Relaxed surfaces of Al4Si (I4/m)

Miller indices refer to the conventional cell with roughly a = 6.4 Å, c = 3.9 Å. A slab's termination, or an adsorbate's site, needn't be the most stable one. Unless it was free, the lattice is the bulk crystal's, which may come from another functional.

A (121) slab (24 Al and 6 Si atoms), relaxed in r2SCAN:
30
Lattice="4.8569 0 0 2.339 6.9578 0 0 0 25.3335" pbc="T T F"
Al 0.8 1.362 6.967
Al 3.213 2.767 6.963
Al 3.19 5.529 6.962
Al 5.602 6.923 6.958
Si 5.656 4.158 7.091
Al 2.42 1.346 9.262
Al 4.817 2.736 9.263
Al 2.386 4.154 9.267
Al 4.793 5.55 9.261
Si 2.37 6.938 9.258
Al 4.015 1.341 11.516
Si 1.564 2.743 11.464
Al 3.979 4.125 11.533
Al 6.399 5.517 11.538
Al 3.928 6.924 11.52
Al 0.75 1.299 13.813
Al 3.136 2.707 13.795
Al 5.556 4.099 13.8
Al 5.52 6.882 13.817
Si 3.114 5.481 13.87
Si 2.308 1.286 16.075
Al 4.741 2.673 16.073
Al 2.292 4.069 16.067
Al 4.718 5.488 16.07
Al 7.115 6.877 16.072
Si 3.878 4.066 18.243
Al 3.933 1.3 18.376
Al 1.488 2.694 18.372
Al 6.322 5.456 18.371
Al 3.878 6.861 18.366

A (110) slab (16 Al and 4 Si atoms), relaxed in r2SCAN with the first 10 atoms held:
20
Lattice="3.8919 0 0 1.9459 4.45 0 0 0 30.8347" pbc="T T F"
Si 1.946 0 11.41
Al 3.892 1.774 12.295
Al 1.946 3.565 13.184
Al 1.946 0.885 14.086
Al 3.892 2.676 14.975
Si 0 0 15.86
Al 1.946 1.774 16.745
Al 3.892 3.565 17.634
Al 3.892 0.885 18.536
Al 1.946 2.676 19.425
Si 3.892 0.096 7.277
Al 1.946 1.867 7.76
Al 3.892 3.601 8.789
Al 3.892 0.946 9.693
Al 1.946 2.669 10.56
Si 1.946 0.042 20.297
Al 3.892 1.739 21.21
Al 1.946 3.524 22.063
Al 1.946 0.824 23.113
Al 3.892 2.621 23.798

A (101) slab (20 Al and 5 Si atoms), relaxed in r2SCAN with the first 11 atoms held:
25
Lattice="4.8569 0 0 0.7797 4.7939 0 0 0 29.8041" pbc="T T F"
Al 3.266 1.115 11.589
Al 1.625 4.688 12.248
Si 4.077 3.468 12.914
Al 1.673 2.247 13.58
Al 4.109 1.026 14.239
Al 2.486 4.583 14.899
Al 4.923 3.362 15.558
Si 2.518 2.141 16.224
Al 4.97 0.921 16.89
Al 3.329 4.494 17.549
Al 0.927 3.257 18.209
Al 4.189 0.078 7.099
Al 2.53 3.751 7.603
Al 4.948 2.41 8.176
Al 2.473 1.286 8.895
Si 0.801 4.76 9.664
Al 3.266 3.591 10.27
Al 0.82 2.339 10.902
Al 3.383 2.052 18.91
Si 0.97 0.818 19.479
Al 4.185 4.421 20.166
Al 1.686 3.087 20.917
Al 4.087 2.027 21.688
Al 1.648 0.625 22.144
Si 4.89 4.406 22.637

A (231) slab (56 Al and 14 Si atoms), relaxed in r2SCAN:
70
Lattice="4.8569 0 0 -1.9172 19.9271 0 0 0 25.0682" pbc="T T F"
Si 2.899 19.696 7.234
Al 1.451 8.443 7.3
Al 0.489 18.569 7.349
Al 3.896 7.193 7.583
Al 2.959 17.104 7.627
Al 0.548 15.849 7.846
Al 1.523 5.785 7.939
Al 3.984 4.514 8.205
Al 3.004 14.451 8.155
Si 0.616 13.218 8.522
Si 1.625 3.204 8.61
Al 4.04 1.843 8.717
Al 3.071 11.829 8.774
Al 0.661 10.502 8.946
Al 1.631 0.531 9.188
Al 3.11 9.131 9.42
Al 2.135 19.032 9.606
Al 0.694 7.732 9.835
Al -0.245 17.661 9.887
Si 2.212 16.346 10.103
Si 3.173 6.365 10.16
Al -0.231 14.984 10.427
Al 0.715 5.009 10.48
Al 2.188 13.63 10.735
Al 3.163 3.678 10.784
Al -0.22 12.25 11.046
Al 0.724 2.303 11.111
Al 2.192 10.928 11.366
Al 3.197 0.979 11.452
Si -0.159 9.574 11.682
Si -1.116 19.528 11.707
Al 2.294 8.223 12.01
Al 1.309 18.195 12.128
Al -0.141 6.877 12.366
Al -1.112 16.833 12.387
Al 2.301 5.493 12.702
Al 1.355 15.463 12.682
Al -1.066 14.102 12.94
Al -0.134 4.147 13.058
Si 2.319 2.796 13.386
Si 1.359 12.768 13.361
Al -1.037 11.39 13.616
Al -0.032 1.442 13.703
Al 2.38 0.119 14.022
Al 1.436 10.067 13.958
Al 3.854 8.691 14.284
Al 2.912 18.666 14.334
Al 1.445 7.36 14.588
Al 0.474 17.313 14.641
Si 3.844 6.005 14.909
Si 2.887 15.951 14.965
Al 1.466 4.637 15.233
Al 0.488 14.635 15.181
Al 2.965 13.264 15.463
Al 3.907 3.238 15.648
Al 0.529 11.839 15.881
Al 1.499 1.868 16.122
Al 3.945 0.541 16.294
Al 2.977 10.527 16.352
Si 0.535 9.165 16.458
Si -0.373 19.079 16.547
Al 3.033 7.855 16.863
Al 2.095 17.845 16.913
Al 0.637 6.585 17.13
Al -0.305 16.447 17.223
Al 2.141 15.192 17.441
Al 3.121 5.177 17.485
Al -0.246 13.728 17.719
Al 0.709 3.926 17.768
Si 2.201 12.6 17.834
